Relaxed structures from a DFT study of Al on Ga's site next to interstitial N in GaN (P63mc)

They can include metastable forms, forms that only their symmetry keeps from distorting, and reference structures, such as a clean host or a free molecule. Many lattices were held, and may come from another functional. Learned potentials proposed many of the starting structures, and made any amorphous part.

A supercell with the defect (1 Al, 35 Ga and 37 N atoms, charge -1), relaxed in r2SCAN:
73
Lattice="-7.9599 2.7574 5.1846 7.9599 -2.7574 5.1846 4.7759 8.2721 5.1846" pbc="T T T"
N 0.002 1.819 1.963
Ga 1.613 0.91 2.589
Ga -1.624 0.988 2.66
N 6.288 -1.73 4.541
N 1.592 0.932 4.537
N 4.755 0.96 4.545
N 3.167 3.677 4.527
N -1.574 0.95 4.599
N -3.172 3.69 4.552
N 0.017 3.683 4.556
Ga 4.842 4.423 5.146
Ga 4.721 -0.85 5.209
Ga 0.019 1.847 5.207
Ga 6.411 1.758 5.193
Ga -3.171 1.851 5.211
Ga 3.162 1.85 5.186
Ga -1.583 4.596 5.185
Ga 1.603 4.624 5.193
Ga 2.904 7.541 5.32
N 4.598 6.919 5.378
N 6.386 1.818 7.145
N 3.174 1.854 7.135
N 4.79 4.543 7.093
N -4.767 4.606 7.127
N -1.577 4.573 7.134
N 1.586 4.619 7.146
N 7.968 4.598 7.142
N 6.5 7.378 7.141
N 4.745 -0.873 7.16
N -3.153 1.845 7.153
N 0.021 1.831 7.156
N -0.044 7.366 7.154
N 3.009 7.464 7.279
Ga 4.745 6.494 7.448
Ga -1.58 0.92 7.787
Ga 1.605 0.896 7.776
Ga 7.976 0.902 7.787
Ga 4.768 0.951 7.788
Ga -3.182 3.68 7.776
Ga 0.014 3.662 7.792
Ga 3.184 3.694 7.763
Ga 6.38 3.673 7.764
Ga 9.561 3.682 7.772
Ga -4.766 6.439 7.756
Ga -1.606 6.411 7.769
Ga 1.526 6.445 7.847
Ga 7.999 6.433 7.802
Ga -0.025 9.211 7.806
N -2.75 8.832 9.503
N 4.763 6.436 9.616
N 1.628 0.854 9.725
N 0.034 3.603 9.742
N 3.169 3.67 9.709
N 6.354 3.666 9.711
N 9.488 3.693 9.726
N -1.504 6.303 9.713
N 7.961 6.433 9.746
N 1.579 6.423 9.784
N 0.03 9.226 9.765
Ga 4.761 4.613 10.29
Ga 3.206 7.345 10.331
Ga 6.336 7.344 10.296
Ga 0.013 1.747 10.374
Ga 3.182 1.834 10.359
Ga 1.587 4.579 10.38
Ga 7.901 4.605 10.385
Ga -0.01 7.37 10.373
Al -1.563 10.102 10.403
N 4.778 4.552 12.241
N 6.379 7.363 12.248
N 1.593 4.594 12.332
N 3.205 7.346 12.329
Ga 4.813 6.392 12.866

A supercell with the defect (1 Al, 35 Ga and 37 N atoms, charge -1), relaxed in HSE06:
73
Lattice="-7.9599 2.7574 5.1846 7.9599 -2.7574 5.1846 4.7759 8.2721 5.1846" pbc="T T T"
N 0.001 1.821 1.964
Ga 1.611 0.911 2.589
Ga -1.625 0.984 2.66
N 6.288 -1.732 4.542
N 1.591 0.932 4.539
N 4.756 0.958 4.545
N 3.167 3.674 4.529
N -1.576 0.95 4.599
N -3.173 3.69 4.552
N 0.016 3.683 4.556
Ga 4.843 4.424 5.143
Ga 4.722 -0.852 5.207
Ga 0.017 1.847 5.205
Ga 3.162 1.848 5.185
Ga 6.41 1.761 5.192
Ga -3.173 1.851 5.211
Ga -1.584 4.596 5.184
Ga 1.603 4.623 5.193
Ga 2.912 7.54 5.32
N 4.601 6.918 5.368
N 6.385 1.819 7.146
N 3.175 1.853 7.136
N 4.789 4.544 7.091
N -4.767 4.606 7.128
N -1.578 4.573 7.134
N 1.586 4.618 7.147
N 7.968 4.598 7.143
N 6.496 7.379 7.147
N 4.746 -0.875 7.16
N -3.155 1.844 7.153
N 0.019 1.831 7.155
N -0.043 7.365 7.153
N 3.012 7.462 7.277
Ga 4.746 6.493 7.444
Ga -1.581 0.92 7.786
Ga 1.604 0.898 7.774
Ga 4.768 0.949 7.788
Ga 7.975 0.904 7.785
Ga -3.182 3.679 7.776
Ga 0.013 3.662 7.791
Ga 3.184 3.693 7.762
Ga 6.379 3.673 7.764
Ga 9.562 3.682 7.772
Ga -4.767 6.438 7.756
Ga -1.604 6.411 7.768
Ga 1.529 6.446 7.845
Ga 7.997 6.434 7.8
Ga -0.025 9.211 7.804
N -2.764 8.833 9.505
N 4.764 6.436 9.628
N 1.627 0.862 9.724
N 0.033 3.607 9.742
N 3.17 3.67 9.71
N 6.355 3.667 9.711
N 9.492 3.695 9.729
N -1.506 6.305 9.713
N 7.961 6.433 9.746
N 1.579 6.423 9.783
N 0.031 9.224 9.764
Ga 4.762 4.613 10.293
Ga 3.206 7.345 10.331
Ga 6.337 7.344 10.298
Ga 0.011 1.751 10.374
Ga 3.183 1.835 10.358
Ga 1.587 4.58 10.378
Ga 7.903 4.605 10.383
Ga -0.01 7.368 10.374
Al -1.563 10.106 10.403
N 4.778 4.55 12.245
N 1.594 4.594 12.332
N 3.206 7.346 12.331
N 6.38 7.364 12.251
Ga 4.815 6.39 12.866

A supercell with the defect (1 Al, 35 Ga and 37 N atoms, charge -1), relaxed in PBEsol:
73
Lattice="-7.9599 2.7574 5.1846 7.9599 -2.7574 5.1846 4.7759 8.2721 5.1846" pbc="T T T"
N 0.002 1.819 1.963
Ga 1.612 0.911 2.59
Ga -1.625 0.988 2.661
N 6.286 -1.728 4.54
N 1.592 0.93 4.538
N 4.755 0.962 4.544
N 3.163 3.674 4.527
N -1.572 0.95 4.6
N -3.172 3.69 4.551
N 0.017 3.683 4.555
Ga 4.843 4.412 5.144
Ga 4.721 -0.849 5.208
Ga 0.02 1.847 5.207
Ga 3.161 1.849 5.186
Ga 6.412 1.757 5.193
Ga -3.169 1.851 5.211
Ga -1.583 4.596 5.184
Ga 1.602 4.624 5.194
Ga 2.9 7.543 5.32
N 4.595 6.924 5.372
N 6.386 1.818 7.144
N 3.174 1.854 7.134
N 4.789 4.542 7.089
N -4.767 4.606 7.126
N -1.577 4.573 7.133
N 1.586 4.619 7.147
N 7.968 4.599 7.142
N 6.499 7.377 7.148
N 4.745 -0.872 7.159
N -3.154 1.845 7.152
N 0.02 1.831 7.155
N -0.044 7.365 7.153
N 3.007 7.466 7.277
Ga 4.744 6.494 7.446
Ga -1.58 0.92 7.786
Ga 1.606 0.898 7.775
Ga 7.975 0.902 7.786
Ga 4.768 0.952 7.788
Ga -3.182 3.68 7.776
Ga 0.014 3.662 7.792
Ga 3.184 3.695 7.763
Ga 6.379 3.673 7.764
Ga 9.561 3.682 7.771
Ga -4.767 6.439 7.757
Ga -1.604 6.41 7.768
Ga 1.527 6.446 7.847
Ga 8 6.433 7.804
Ga -0.024 9.211 7.804
N -2.764 8.83 9.514
N 4.763 6.436 9.617
N 1.631 0.864 9.722
N 0.034 3.602 9.742
N 3.17 3.672 9.709
N 6.353 3.667 9.71
N 9.486 3.692 9.725
N -1.501 6.302 9.71
N 7.961 6.433 9.748
N 1.58 6.422 9.784
N 0.036 9.222 9.76
Ga 4.762 4.614 10.292
Ga 3.207 7.344 10.332
Ga 6.335 7.343 10.298
Ga 0.013 1.745 10.375
Ga 3.184 1.838 10.358
Ga 1.586 4.578 10.379
Ga 7.901 4.604 10.384
Ga -0.009 7.368 10.374
Al -1.555 10.107 10.405
N 4.778 4.551 12.244
N 1.593 4.594 12.331
N 3.206 7.346 12.33
N 6.378 7.363 12.251
Ga 4.813 6.39 12.871

A supercell with the defect (1 Al, 35 Ga and 37 N atoms, charge -1), relaxed in RPBE:
73
Lattice="-7.9599 2.7574 5.1846 7.9599 -2.7574 5.1846 4.7759 8.2721 5.1846" pbc="T T T"
N 0.002 1.816 1.962
Ga 1.613 0.909 2.588
Ga -1.625 0.989 2.661
N 6.284 -1.728 4.538
N 1.592 0.932 4.536
N 4.754 0.964 4.544
N 3.165 3.68 4.527
N -1.573 0.95 4.601
N -3.171 3.691 4.552
N 0.017 3.682 4.556
Ga 4.843 4.418 5.148
Ga 4.718 -0.847 5.21
Ga 0.021 1.847 5.208
Ga 6.414 1.752 5.194
Ga -3.17 1.853 5.212
Ga 3.161 1.852 5.186
Ga -1.582 4.596 5.186
Ga 1.602 4.625 5.195
Ga 2.895 7.541 5.318
N 4.599 6.931 5.37
N 6.387 1.817 7.146
N 3.174 1.856 7.135
N 4.789 4.545 7.094
N -4.766 4.608 7.127
N -1.576 4.573 7.135
N 1.584 4.62 7.147
N 7.968 4.599 7.141
N 6.504 7.377 7.141
N 4.743 -0.872 7.161
N -3.151 1.845 7.153
N 0.022 1.83 7.157
N -0.046 7.367 7.155
N 3.006 7.463 7.281
Ga 4.745 6.496 7.455
Ga -1.579 0.918 7.786
Ga 1.607 0.896 7.776
Ga 7.976 0.899 7.787
Ga 4.768 0.954 7.789
Ga -3.182 3.68 7.776
Ga 0.014 3.661 7.794
Ga 3.183 3.697 7.763
Ga 6.381 3.673 7.764
Ga 9.56 3.681 7.768
Ga -4.767 6.441 7.757
Ga -1.608 6.411 7.769
Ga 8.003 6.432 7.803
Ga -0.027 9.213 7.806
Ga 1.522 6.444 7.85
N -2.746 8.832 9.505
N 4.762 6.437 9.604
N 1.636 0.852 9.724
N 0.036 3.595 9.743
N 3.168 3.671 9.709
N 6.353 3.666 9.71
N 9.484 3.69 9.722
N -1.5 6.299 9.712
N 7.961 6.432 9.748
N 1.577 6.422 9.788
N 0.032 9.229 9.765
Ga 4.76 4.616 10.287
Ga 3.207 7.344 10.329
Ga 6.334 7.343 10.293
Ga 0.015 1.734 10.374
Ga 3.184 1.836 10.359
Ga 1.584 4.576 10.381
Ga 7.899 4.604 10.386
Ga -0.012 7.373 10.374
Al -1.553 10.105 10.405
N 4.777 4.553 12.239
N 6.377 7.364 12.245
N 1.592 4.593 12.332
N 3.205 7.345 12.328
Ga 4.811 6.393 12.867
